Relaxed structures from a DFT study of an adlayer of CH3CH(CH2)CH3 on Al/Sc-terminated Al3Sc(111)

They can include metastable forms and reference structures, such as a clean host or a free molecule. Learned potentials proposed many of the starting structures, and made any amorphous part.

A slab (Al48C28H63Sc16), relaxed in rev-vdW-DF2 with the first 32 atoms held:
155
Lattice="11.5808 0 0 -5.7904 10.0292 0 0 0 27.5" pbc="T T F"
Sc 0 0 6
Al 2.895 0 6
Sc 5.79 0 6
Al 8.686 0 6
Al -1.448 2.507 6
Al 1.448 2.507 6
Al 4.343 2.507 6
Al 7.238 2.507 6
Sc -2.895 5.015 6
Al 0 5.015 6
Sc 2.895 5.015 6
Al 5.79 5.015 6
Al -4.343 7.522 6
Al -1.448 7.522 6
Al 1.448 7.522 6
Al 4.343 7.522 6
Al 1.448 0.836 8.364
Al 4.343 0.836 8.364
Al 7.238 0.836 8.364
Al 10.133 0.836 8.364
Sc 0 3.343 8.364
Al 2.895 3.343 8.364
Sc 5.79 3.343 8.364
Al 8.686 3.343 8.364
Al -1.448 5.85 8.364
Al 1.448 5.85 8.364
Al 4.343 5.85 8.364
Al 7.238 5.85 8.364
Sc -2.895 8.358 8.364
Al 0 8.358 8.364
Sc 2.895 8.358 8.364
Al 5.79 8.358 8.364
Al 5.773 1.66 10.703
Al -1.491 4.182 10.698
Al 1.397 4.18 10.684
Al 4.334 4.224 10.712
Al -2.916 6.671 10.725
Al 2.913 6.692 10.677
Al -1.466 9.182 10.743
Al 1.45 9.209 10.685
Al -0.006 1.656 10.767
Sc 2.912 1.727 10.793
Sc 8.625 1.658 10.775
Al 7.187 4.191 10.775
Sc 0.008 6.719 10.764
Sc 5.789 6.734 10.83
Al -4.344 9.192 10.817
Al 4.325 9.205 10.839
Al -1.405 2.498 12.94
Al -0.122 4.946 12.973
Sc 2.787 4.971 12.976
Al 1.753 7.624 12.96
Al -2.783 9.999 12.959
Sc 0.05 9.979 13.032
Al 1.395 2.523 13.132
Al 7.089 2.6 13.114
Al 5.557 4.991 13.101
Sc 8.586 4.989 13.159
Sc 0.083 0.025 13.276
Al -1.416 7.509 13.313
Al -4.233 7.64 13.402
Al 8.81 0.065 13.757
Al 4.341 2.477 13.793
Al 4.097 7.241 14.268
C 8.135 3.366 14.892
H 9.119 2.884 15.041
H 1.668 4.899 14.954
C 0.972 1.879 15.065
C -0.596 8.428 15.053
H -0.062 9.407 15.053
H 0.084 1.228 15.258
H 7.432 2.63 15.319
H -3.101 5.519 15.263
C 6.648 8.506 15.267
H 5.789 9.227 15.292
H 1.856 1.348 15.441
H 5.885 4.769 15.428
H -0.529 5.63 15.407
H -0.158 3.639 15.485
H 2.863 3.642 15.514
H 1.23 7.449 15.51
H -1.544 8.699 15.527
H 7.134 0.784 15.629
C 8.127 0.313 15.717
H 5.21 1.039 15.678
C 1.911 4.143 15.741
H 6.134 7.613 15.661
C 4.717 2.01 15.835
C 8.06 4.601 15.784
H -3.159 9.615 15.815
C 0.748 3.158 15.903
H 2.117 9.294 15.941
H 5.549 2.708 16.014
H 2.689 6.514 16.024
C 0.256 7.582 16.012
H -2.778 7.122 16.097
C 6.641 4.929 16.213
C -0.31 6.218 16.312
C 3.608 7.058 16.293
C -3.893 8.958 16.325
H 6.561 5.964 16.538
H 3.26 8.065 16.538
H 9.446 1.798 16.606
H 2.066 4.733 16.646
H -1.653 4.159 16.846
C 8.837 0.943 16.942
H 2.85 1.692 16.913
H 0.381 5.658 16.949
H -1.231 6.323 16.878
C -3.152 7.764 16.897
H 4.655 9.494 16.992
H 6.363 4.294 17.067
C 8.89 4.422 17.06
H 0.712 0.554 17.174
C 3.906 1.863 17.155
H 4.475 5.375 17.256
H 0.667 9.304 17.313
C 0.477 2.928 17.402
C 0.507 8.231 17.38
H -1.467 9.772 17.408
H -3.8 7.168 17.547
H -2.306 8.082 17.518
C -4.473 9.743 17.502
H 7.069 2.097 17.605
H -0.387 2.271 17.561
H 3.576 3.959 17.638
C 4.114 6.357 17.576
H 8.447 3.62 17.651
H -2.707 5.324 17.685
H 6.009 7.416 17.664
C 3.961 10.001 17.667
H 1.39 7.781 17.842
H 1.338 2.491 17.92
H 0.254 3.885 17.899
C 4.388 0.672 17.974
C 7.858 1.449 18.011
H 2.123 0.097 18.132
C 3.971 3.057 18.093
H -0.338 8.053 18.064
H -5.094 9.115 18.143
H 3.358 9.233 18.173
H 5.429 0.82 18.273
H 2.101 5.663 18.266
C 5.258 7.015 18.338
H 10.338 0.486 18.444
H 5.009 3.252 18.414
H 7.374 0.594 18.504
C 3.02 6.132 18.642
H 8.395 1.998 18.803
H 3.807 0.56 18.904
H 3.383 2.859 19.005
H 5.748 6.285 19.005
H 4.903 7.844 18.967
H 2.736 7.089 19.105
H 3.412 5.492 19.448

A slab (Al48C32H72Sc16), relaxed in rev-vdW-DF2 with the first 32 atoms held:
168
Lattice="11.5808 0 0 -5.7904 10.0292 0 0 0 27.5" pbc="T T F"
Sc 0 0 6
Al 2.895 0 6
Sc 5.79 0 6
Al 8.686 0 6
Al -1.448 2.507 6
Al 1.448 2.507 6
Al 4.343 2.507 6
Al 7.238 2.507 6
Sc -2.895 5.015 6
Al 0 5.015 6
Sc 2.895 5.015 6
Al 5.79 5.015 6
Al -4.343 7.522 6
Al -1.448 7.522 6
Al 1.448 7.522 6
Al 4.343 7.522 6
Al 1.448 0.836 8.364
Al 4.343 0.836 8.364
Al 7.238 0.836 8.364
Al 10.133 0.836 8.364
Sc 0 3.343 8.364
Al 2.895 3.343 8.364
Sc 5.79 3.343 8.364
Al 8.686 3.343 8.364
Al -1.448 5.85 8.364
Al 1.448 5.85 8.364
Al 4.343 5.85 8.364
Al 7.238 5.85 8.364
Sc -2.895 8.358 8.364
Al 0 8.358 8.364
Sc 2.895 8.358 8.364
Al 5.79 8.358 8.364
Al -0.043 1.607 10.72
Al 5.748 1.607 10.721
Al -1.456 4.138 10.732
Al 4.334 4.138 10.732
Al -2.887 6.596 10.655
Al 2.903 6.596 10.656
Al -4.379 9.225 10.67
Al 1.41 9.224 10.669
Sc 2.885 1.664 10.81
Sc 8.675 1.663 10.81
Al 1.417 4.142 10.767
Al 7.207 4.141 10.766
Sc 0.003 6.663 10.797
Sc 5.794 6.662 10.796
Al -1.506 9.164 10.861
Al 4.285 9.165 10.86
Al -4.066 7.651 12.815
Al 1.723 7.655 12.816
Al 1.218 2.474 12.912
Al 7.008 2.472 12.912
Sc 2.893 4.964 13.131
Sc 8.685 4.961 13.128
Al -1.416 7.524 13.157
Al 4.374 7.528 13.151
Sc 0.033 9.96 13.209
Sc 5.825 9.96 13.211
Al 0.023 4.931 13.261
Al 5.816 4.931 13.258
Al 2.89 0.265 13.496
Al 8.682 0.274 13.506
Al -1.028 2.544 14.419
Al 4.761 2.546 14.415
H -1.644 5.708 14.931
H 4.15 5.715 14.91
H 2.13 6.115 14.899
H 7.928 6.106 14.899
H 2.164 3.243 15.025
H 7.961 3.235 15.031
C 1.153 5.594 14.957
C 6.948 5.591 14.956
C -0.902 8.33 15.038
C 4.893 8.33 15.032
H 0.493 6.458 15.088
H 6.293 6.459 15.088
H 0.168 8.202 15.226
H 5.963 8.203 15.217
H -1.113 9.415 15.199
H 4.68 9.415 15.198
H 0.716 0.346 15.267
H 6.507 0.305 15.272
C 1.825 0.396 15.325
C 7.613 0.39 15.334
H 1.981 1.475 15.349
H 7.736 1.473 15.365
H -2.781 7.85 15.822
H 3.016 7.851 15.82
C -1.673 6.082 15.976
C 4.118 6.077 15.959
C 2.11 3.583 16.079
C 7.909 3.585 16.082
C -1.752 7.578 16.082
C 4.044 7.574 16.075
H 0.123 4.179 16.17
H 5.919 4.17 16.165
C 1.101 4.688 16.198
C 6.895 4.685 16.196
H -0.375 1.188 16.433
H 5.438 1.202 16.427
H 3.123 3.853 16.37
H 8.922 3.865 16.365
H -0.775 5.698 16.436
H 5.013 5.685 16.417
H 3.762 1.584 16.473
H 9.537 1.599 16.476
C -1.052 2.055 16.51
C 4.745 2.057 16.506
H -2.516 5.638 16.483
H 3.271 5.632 16.459
H -4.413 7.823 16.514
H 1.388 7.816 16.512
H 1.805 2.734 16.686
H 7.614 2.74 16.7
H -2.528 9.624 16.679
H 3.269 9.626 16.687
C -3.583 9.877 16.726
C 2.212 9.872 16.734
C -4.439 8.704 17.162
C 1.364 8.692 17.167
H 0.335 9.05 17.212
H 6.114 9.067 17.198
C 1.224 5.336 17.594
C 7.01 5.334 17.592
C -1.544 7.833 17.6
C 4.256 7.819 17.594
H 2.131 5.934 17.722
H 7.899 5.959 17.715
H 0.385 5.99 17.841
H 6.152 5.96 17.847
C 2.045 0.809 17.911
C 7.833 0.801 17.92
H 2.683 1.687 17.885
H 8.468 1.681 17.898
H 0.277 2.929 17.942
H 6.068 2.934 17.941
H -1.492 4.702 17.935
H 4.294 4.705 17.924
H 5.19 7.377 17.946
H -1.525 8.883 17.906
H 4.262 8.866 17.909
H 1.014 1.13 17.99
H 6.8 1.12 17.994
C -0.772 2.606 17.957
C 5.019 2.61 17.953
H -0.618 7.381 17.96
H 3.448 7.319 18.147
H -2.361 7.349 18.154
H -4.18 8.377 18.179
H 1.631 8.359 18.18
H 1.252 4.552 18.365
H 7.066 4.55 18.362
C -1.557 3.792 18.53
C 4.232 3.796 18.523
H 5.085 0.501 18.705
H 10.88 0.495 18.704
H 8.962 3.549 18.675
H 3.171 3.552 18.67
H 2.286 0.265 18.839
H 8.07 0.257 18.849
C -0.86 1.517 19.071
C 4.928 1.524 19.07
H -1.148 4.029 19.527
H 4.642 4.039 19.518
H 3.95 1.547 19.566
H 9.743 1.537 19.567
H -0.104 1.714 19.848
H 5.685 1.72 19.846

A slab (Al48C32H72Sc16), relaxed in rev-vdW-DF2 with the first 32 atoms held:
168
Lattice="11.5808 0 0 -5.7904 10.0292 0 0 0 27.5" pbc="T T F"
Sc 0 0 6
Al 2.895 0 6
Sc 5.79 0 6
Al 8.686 0 6
Al -1.448 2.507 6
Al 1.448 2.507 6
Al 4.343 2.507 6
Al 7.238 2.507 6
Sc -2.895 5.015 6
Al 0 5.015 6
Sc 2.895 5.015 6
Al 5.79 5.015 6
Al -4.343 7.522 6
Al -1.448 7.522 6
Al 1.448 7.522 6
Al 4.343 7.522 6
Al 1.448 0.836 8.364
Al 4.343 0.836 8.364
Al 7.238 0.836 8.364
Al 10.133 0.836 8.364
Sc 0 3.343 8.364
Al 2.895 3.343 8.364
Sc 5.79 3.343 8.364
Al 8.686 3.343 8.364
Al -1.448 5.85 8.364
Al 1.448 5.85 8.364
Al 4.343 5.85 8.364
Al 7.238 5.85 8.364
Sc -2.895 8.358 8.364
Al 0 8.358 8.364
Sc 2.895 8.358 8.364
Al 5.79 8.358 8.364
Al -2.881 6.61 10.649
Al 2.945 6.565 10.609
Al -4.424 9.246 10.63
Al -0.068 1.609 10.711
Al 5.719 1.618 10.745
Al 4.354 4.12 10.713
Al -1.433 4.164 10.736
Al 1.413 4.186 10.735
Sc 0.004 6.714 10.745
Al 1.425 9.23 10.697
Sc 8.662 1.666 10.799
Al 7.208 4.136 10.777
Sc 5.814 6.659 10.822
Sc 2.807 1.693 10.945
Al 4.264 9.131 10.892
Al -1.528 9.189 10.891
Al 1.767 7.535 12.738
Al -4.007 7.779 12.811
Al 7.014 2.427 12.957
Al 0.777 2.661 13.002
Sc -2.855 5.05 13.048
Sc 2.947 4.851 13.069
Sc -5.715 10.009 13.116
Sc 0.055 9.961 13.189
Al 5.84 4.902 13.277
Al 0.135 5.221 13.284
Al -1.337 7.525 13.267
Al 8.777 0.156 13.351
Al 4.414 7.377 13.355
Al 2.843 0.849 13.774
H 8.939 3.316 14.5
Al 4.838 2.591 14.595
H -3.602 6.277 14.726
C 7.194 5.484 14.852
C 1.365 5.666 15.013
H 2.473 5.815 14.977
C 2.011 9.386 15.029
H -1.915 4.851 15.087
H 2.27 8.318 15.057
H -2.269 8.644 15.128
C -1.17 8.656 15.102
H 0.909 9.401 15.11
H -0.966 9.761 15.125
H 1.897 3.148 15.238
H 6.358 6.076 15.226
H 1.027 6.703 15.152
Al -0.56 1.717 15.324
H 8.288 1.865 15.269
C 4.848 7.916 15.313
H -4.969 9.939 15.339
C 9.033 3.998 15.383
H 5.929 7.762 15.359
H 4.721 9.012 15.391
C 1.803 0.415 15.56
H -0.882 6.024 15.624
H 4.293 5.228 15.652
H 1.561 1.452 15.825
H 6.966 3.622 15.849
C 7.673 4.47 15.889
H 6.805 1.542 16.141
H -1.956 3.473 16.146
H -3.866 7.755 16.108
C 7.891 1.468 16.209
C 1.97 3.623 16.233
C 8.293 0.03 16.316
H 0.049 4.475 16.264
C 1.091 4.836 16.281
H -2.356 6.724 16.275
H 0.437 7.888 16.316
H 3.598 9.98 16.303
H 3.018 3.887 16.365
C -1.284 6.626 16.434
H 3.084 7.338 16.395
C -0.653 7.989 16.403
C 4.172 7.239 16.527
C 4.506 5.768 16.588
H 5.161 1.163 16.73
H 3.637 1.953 16.737
C 4.71 2.167 16.706
H -2.355 9.715 16.687
H 5.567 5.647 16.784
C -3.427 9.765 16.839
H 8.219 2.1 17.039
H 1.693 2.901 17.006
C -4.014 8.381 16.995
H 6.494 8.493 17.138
H -0.268 0.603 17.447
C -0.727 1.607 17.395
C 7.765 4.905 17.368
H 3.995 5.276 17.417
H -1.128 6.117 17.389
H 9.785 1.408 17.515
H -2.873 5.392 17.607
C 1.323 5.56 17.62
C 2.011 9.504 17.648
H 6.975 5.6 17.67
H 2.365 5.867 17.725
H 2.018 8.412 17.701
H 5.629 3.847 17.75
H 0.717 6.456 17.751
C -0.9 8.585 17.812
H 1.001 9.854 17.841
H -3.626 7.845 17.873
C 4.494 7.781 17.942
H -0.825 9.674 17.884
C 5.114 2.923 18.025
H 7.688 4.024 18.016
H -1.094 4.296 18.024
H 4.545 8.875 18
H 2.276 1.521 18.135
C 2.177 0.437 18.186
H -1.876 8.291 18.205
H 5.441 7.372 18.32
H 3.092 3.772 18.431
H 7.021 1.889 18.494
H 1.101 4.885 18.46
H -0.154 8.156 18.499
H 2.639 9.886 18.47
H 1.21 0.195 18.633
H 3.714 7.45 18.647
C -0.356 2.356 18.698
H 0.713 2.618 18.715
H 2.947 0.078 18.888
C 3.948 3.335 18.948
C -1.165 3.632 18.89
C 6.064 2.149 18.952
H 9.355 3.385 19.046
H 5.594 1.216 19.305
H 3.583 2.47 19.523
H 4.306 4.079 19.679
H 6.282 2.756 19.847
H -0.826 4.192 19.776
H -0.135 0.494 19.89
C -0.647 1.465 19.921
H 9.851 1.263 19.984
H -0.349 1.973 20.853

A slab (Al48C32H72Sc16), relaxed in rev-vdW-DF2 with the first 32 atoms held:
168
Lattice="11.5808 0 0 -5.7904 10.0292 0 0 0 27.5" pbc="T T F"
Sc 0 0 6
Al 2.895 0 6
Sc 5.79 0 6
Al 8.686 0 6
Al -1.448 2.507 6
Al 1.448 2.507 6
Al 4.343 2.507 6
Al 7.238 2.507 6
Sc -2.895 5.015 6
Al 0 5.015 6
Sc 2.895 5.015 6
Al 5.79 5.015 6
Al -4.343 7.522 6
Al -1.448 7.522 6
Al 1.448 7.522 6
Al 4.343 7.522 6
Al 1.448 0.836 8.364
Al 4.343 0.836 8.364
Al 7.238 0.836 8.364
Al 10.133 0.836 8.364
Sc 0 3.343 8.364
Al 2.895 3.343 8.364
Sc 5.79 3.343 8.364
Al 8.686 3.343 8.364
Al -1.448 5.85 8.364
Al 1.448 5.85 8.364
Al 4.343 5.85 8.364
Al 7.238 5.85 8.364
Sc -2.895 8.358 8.364
Al 0 8.358 8.364
Sc 2.895 8.358 8.364
Al 5.79 8.358 8.364
Al -2.876 6.57 10.65
Al -0.052 1.61 10.741
Al 5.731 1.591 10.715
Al -1.448 4.135 10.738
Al 4.33 4.139 10.733
Al 7.201 4.163 10.745
Al 2.894 6.603 10.674
Al -4.392 9.225 10.661
Al 1.419 9.218 10.686
Sc 2.874 1.658 10.788
Sc 8.652 1.683 10.76
Al 1.407 4.133 10.773
Sc 0.006 6.655 10.808
Sc 5.792 6.667 10.786
Al -1.515 9.153 10.926
Al 4.276 9.172 10.882
Al -4.005 7.65 12.781
Al 1.25 2.458 12.933
Al 6.978 2.526 12.862
Al 1.71 7.661 12.864
Sc 2.87 4.941 13.127
Sc 8.673 4.934 13.132
Al 4.372 7.478 13.158
Sc -5.713 9.93 13.232
Sc 0.109 9.978 13.221
Al -0.008 4.867 13.3
Al 5.772 4.929 13.294
Al -1.313 7.44 13.276
Al 8.756 0.403 13.381
Al 2.962 0.327 13.513
Al 4.711 2.56 14.445
Al -0.93 2.496 14.56
H 7.91 6.048 14.834
H 2.159 6.023 14.935
C 1.148 5.562 14.956
C 6.921 5.555 14.965
H 0.53 6.468 14.98
C 4.939 8.291 14.994
C 7.632 0.635 15.138
H 8.161 3.357 15.099
H 4.131 5.629 15.119
H 6.293 6.44 15.108
H 4.719 9.383 15.117
H 6.514 0.705 15.155
H 7.897 1.691 15.173
H 2.069 3.21 15.151
H 6.012 8.175 15.177
C -1.29 8.267 15.19
H -2.366 8.47 15.161
H 0.763 0.255 15.304
C 1.868 0.38 15.334
H -1.545 5.614 15.255
H -0.839 9.276 15.319
H 1.954 1.464 15.425
H 1.306 8.249 15.606
H 3.072 7.844 15.804
C 4.149 6.1 16.121
C 4.096 7.603 16.088
H -3.895 7.733 16.073
C 2.01 3.605 16.182
C 8 3.653 16.157
H 5.958 4.128 16.208
H 0.016 4.245 16.212
C 1.008 4.722 16.241
C 6.91 4.683 16.235
C -1.743 6.084 16.239
H -2.806 6.252 16.337
H 5.172 1.092 16.443
H 3.019 3.918 16.449
H 0.053 7.112 16.384
C -0.998 7.368 16.411
H 3.299 9.746 16.392
H 3.59 1.765 16.538
C 4.642 2.057 16.539
H 8.957 4.005 16.533
C 2.24 9.988 16.454
H -0.414 1.1 16.561
H 9.543 1.665 16.6
H 5.044 5.737 16.604
C 1.372 8.778 16.566
H -2.376 9.736 16.643
C -1.011 2.024 16.663
H 7.729 2.76 16.718
H 3.3 5.733 16.688
C -3.464 9.792 16.675
H 1.718 2.788 16.844
H 0.376 9.15 16.813
C -4.059 8.425 16.905
H -1.446 5.362 16.994
H 6.448 8.539 17.037
H 1.665 8.094 17.368
C 7.001 5.342 17.638
C 1.129 5.393 17.632
C 4.306 8.057 17.551
H 4.519 9.125 17.644
H 1.925 6.144 17.691
C 7.787 0.697 17.775
H 6.756 1.035 17.813
H 6.368 6.224 17.76
H -3.674 7.971 17.823
C 1.952 0.554 17.927
H 6.063 2.869 17.942
H 8.02 5.641 17.896
C -1.211 7.872 17.878
H 0.875 0.677 17.973
H 2.417 1.539 18
H 8.434 1.549 17.973
C 5.009 2.561 17.977
H 4.288 4.659 18.021
H 0.211 5.875 17.971
H 5.12 7.512 18.044
H -1.542 8.909 17.96
C -0.742 2.491 18.149
H 3.404 7.848 18.148
H 0.309 2.812 18.192
H -1.394 4.612 18.374
H 1.369 4.624 18.382
H 6.694 4.614 18.401
H -1.948 7.253 18.409
H -0.276 7.799 18.451
C 4.231 3.731 18.589
H 2.139 10.017 18.608
H 5.167 0.448 18.693
H 3.171 3.474 18.726
H 10.904 0.341 18.827
H 8.94 3.415 18.777
C -1.56 3.621 18.794
H -3.537 10.014 18.823
C 4.924 1.45 19.061
C 10.695 1.346 19.202
H 3.918 1.404 19.498
H 9.68 1.324 19.622
H 4.637 3.94 19.593
H 5.623 1.68 19.883
H -1.268 3.693 19.855
H -0.195 1.534 20.041

A slab (Al48C32H72Sc16), relaxed in rev-vdW-DF2 with the first 32 atoms held:
168
Lattice="11.5808 0 0 -5.7904 10.0292 0 0 0 27.5" pbc="T T F"
Sc 0 0 6
Al 2.895 0 6
Sc 5.79 0 6
Al 8.686 0 6
Al -1.448 2.507 6
Al 1.448 2.507 6
Al 4.343 2.507 6
Al 7.238 2.507 6
Sc -2.895 5.015 6
Al 0 5.015 6
Sc 2.895 5.015 6
Al 5.79 5.015 6
Al -4.343 7.522 6
Al -1.448 7.522 6
Al 1.448 7.522 6
Al 4.343 7.522 6
Al 1.448 0.836 8.364
Al 4.343 0.836 8.364
Al 7.238 0.836 8.364
Al 10.133 0.836 8.364
Sc 0 3.343 8.364
Al 2.895 3.343 8.364
Sc 5.79 3.343 8.364
Al 8.686 3.343 8.364
Al -1.448 5.85 8.364
Al 1.448 5.85 8.364
Al 4.343 5.85 8.364
Al 7.238 5.85 8.364
Sc -2.895 8.358 8.364
Al 0 8.358 8.364
Sc 2.895 8.358 8.364
Al 5.79 8.358 8.364
Al 5.76 1.615 10.688
Al 4.33 4.141 10.693
Al -2.883 6.608 10.73
Al 2.876 6.639 10.675
Sc 5.749 6.683 10.741
Al -4.4 9.231 10.661
Al 1.408 9.206 10.687
Al -0.03 1.638 10.782
Sc 2.915 1.628 10.828
Sc 8.655 1.658 10.827
Al -1.473 4.12 10.755
Al 1.414 4.101 10.781
Al 7.228 4.169 10.769
Sc 0.005 6.628 10.761
Al -1.468 9.167 10.775
Al 4.274 9.186 10.868
Al -4.207 7.639 12.783
Al 6.908 2.492 12.907
Al 1.598 7.667 12.899
Al 1.438 2.468 13.047
Sc 2.92 4.984 13.03
Al 5.81 5.001 13.116
Al -1.456 7.413 13.082
Sc 8.684 4.937 13.224
Al 4.301 7.549 13.185
Sc -0.008 9.993 13.16
Sc 5.786 9.974 13.223
Al 0.08 4.859 13.28
Al -2.978 10.007 13.459
Al 8.677 0.333 13.563
Al 4.617 2.753 14.363
Al -0.873 2.503 14.464
H 8.189 3.314 14.808
C 6.926 5.698 14.81
C 1.253 5.647 14.911
H 2.346 5.772 14.923
H 5.985 6.247 14.924
H 7.632 6.546 14.888
H -1.366 9.692 14.898
H 4.173 5.562 14.998
C -1.605 6.668 15.015
H 0.94 6.704 14.992
C 4.849 8.227 15.114
H 0.044 8.593 15.247
H 6.556 0.448 15.305
H 0.866 0.504 15.303
H 2.287 1.472 15.331
H -2.343 5.897 15.262
H -0.67 6.218 15.318
H 5.927 8.113 15.274
H 4.632 9.305 15.303
C 1.974 0.423 15.412
C 7.656 0.479 15.394
H 7.808 1.563 15.436
H 2.552 3.62 15.481
C -0.909 8.982 15.635
H -2.881 8.195 15.718
C 8.227 3.81 15.811
H -2.373 4.279 15.941
H 6.163 4.107 15.994
C 7.066 4.743 15.998
C 4.155 5.919 16.048
H 2.996 7.678 15.966
C -1.868 7.846 15.952
H -0.13 4.536 16.149
H 1.2 2.723 16.158
C 0.922 4.871 16.212
C 4.041 7.425 16.174
H 5.554 1.587 16.318
C 1.791 3.632 16.276
H -0.345 1.184 16.52
H 9.586 1.611 16.482
H 3.844 1.665 16.495
C -1.007 2.068 16.537
C 4.732 2.304 16.476
H 8.185 2.995 16.533
H 5.066 5.54 16.492
H -0.701 9.624 16.492
H 3.338 5.414 16.555
H 1.313 7.971 16.557
H -4.473 7.991 16.705
H 3.327 9.725 16.755
C 2.258 9.956 16.795
C -3.583 9.996 16.89
H -2.555 9.656 17.006
H 2.324 3.571 17.225
H 6.015 9.301 17.171
C 1.503 8.74 17.306
C -4.553 8.909 17.295
C 7.208 5.407 17.367
H -3.414 5.919 17.438
C 1.056 5.638 17.535
C -1.782 7.502 17.464
H 6.428 6.14 17.57
H -1.48 6.466 17.626
H 0.405 6.508 17.594
H -1.583 4.708 17.689
H 2.08 5.982 17.713
C 4.317 7.693 17.675
H 0.543 9.049 17.728
C 7.827 0.943 17.916
H 6.794 1.268 17.884
H 8.463 1.823 17.872
H 2.705 1.868 17.893
H 6.097 3.081 17.923
C 2.03 1.024 17.98
H 1.017 1.398 17.991
C -0.785 2.688 17.959
C 5.038 2.79 17.953
H 0.249 3.051 17.964
H 5.32 7.377 17.965
H -2.732 7.646 17.982
H -1.05 8.126 17.992
H 4.209 8.738 17.986
H 2.05 8.283 18.137
H 7.175 4.664 18.176
H 4.434 4.92 18.163
H 3.625 7.091 18.281
C -1.621 3.884 18.404
H 0.798 4.97 18.37
H -4.441 8.645 18.359
H 4.99 0.623 18.532
H 8.908 3.623 18.571
C 4.335 3.96 18.665
H 10.881 0.62 18.805
H 7.997 0.467 18.895
H 3.268 3.769 18.85
H 2.215 0.545 18.955
C 4.939 1.622 18.988
C -0.882 1.655 19.123
H -1.232 4.263 19.365
H 3.997 1.674 19.545
H 9.711 1.684 19.6
H 5.751 1.697 19.728
H 4.802 4.07 19.659
H -0.143 1.897 19.904
